Relaxed structures: Fm-3m LaSe(100) on Fm-3m Rh(100)

2 cells of LaSe(100) on 5 of Rh(100), with [010] along [01-3]; the film is strained by −1.4% and −1.4% in the plane and +0.6% along its normal. The learned potential PET-MAD placed the film on the substrate, for up to three pairs of terminations. DFT then relaxed up to 6 Å on each side of the interface, with the rest of the substrate held and the rest of the film rigid, and the same atoms of each slab alone.

The interface (8 La, 35 Rh and 8 Se atoms), relaxed in r2SCAN+rVV10:
51
Lattice="2.6831 5.3662 0 -5.3662 2.6831 0 0 0 38.4" pbc="T T F"
Rh -5.361 2.68 7.644
Rh -2.678 2.68 7.644
Rh 0.005 2.68 7.644
Rh -2.678 5.363 7.644
Rh 0.005 5.363 7.644
Rh -1.34 1.339 9.453
Rh -4.023 4.022 9.453
Rh -1.34 4.022 9.453
Rh 1.343 4.022 9.453
Rh -1.34 6.706 9.453
Rh -5.366 2.683 11.346
Rh -2.683 2.683 11.346
Rh 0.001 2.683 11.346
Rh -2.683 5.366 11.346
Rh 0.001 5.366 11.346
Rh -1.342 1.342 13.24
Rh -4.025 4.025 13.24
Rh -1.342 4.025 13.24
Rh 1.342 4.025 13.24
Rh -1.342 6.708 13.24
Rh -5.36 2.688 15.137
Rh -2.689 2.677 15.137
Rh -0.003 2.68 15.139
Rh -2.683 5.366 15.14
Rh 0.004 5.369 15.14
Rh -1.341 1.341 17.02
Rh -1.37 4.032 16.988
Rh 1.369 4.016 16.988
Rh -4.036 3.979 17.061
Rh -1.331 6.753 17.06
Rh 0.011 2.695 18.801
Rh -2.683 5.366 18.818
Rh -0.011 5.354 18.799
Rh -2.646 2.73 19.045
Rh 2.646 5.319 19.045
La 0.765 2.045 21.183
La -0.753 5.984 21.183
Se -2.018 3.236 21.546
Se 2.029 4.793 21.546
Se 0.685 2.02 24.452
La -2.015 3.324 24.534
La 2.026 4.705 24.534
Se -0.674 6.009 24.452
Se -2.008 3.346 27.538
Se 2.017 4.687 27.538
La 0.676 2.003 27.587
La -0.665 6.027 27.587
La -2.007 3.347 30.449
La 2.017 4.689 30.449
Se 0.677 2.007 30.761
Se -0.665 6.031 30.761

The strained slab of Fm-3m LaSe(100) alone (8 La and 8 Se atoms), relaxed in r2SCAN+rVV10:
16
Lattice="2.6831 5.3662 0 -5.3662 2.6831 0 0 0 23.04" pbc="T T F"
Se -2.007 3.348 6.782
Se 2.018 4.69 6.782
La 0.676 2.007 7.113
La -0.665 6.031 7.113
La -2.007 3.347 9.936
La 2.017 4.688 9.936
Se 0.676 2.005 10.046
Se -0.666 6.03 10.046
Se -2.009 3.346 13.01
Se 2.016 4.687 13.01
La 0.676 2.002 13.058
La -0.666 6.027 13.058
La -2.008 3.347 15.921
La 2.017 4.688 15.921
Se 0.676 2.006 16.233
Se -0.666 6.031 16.233
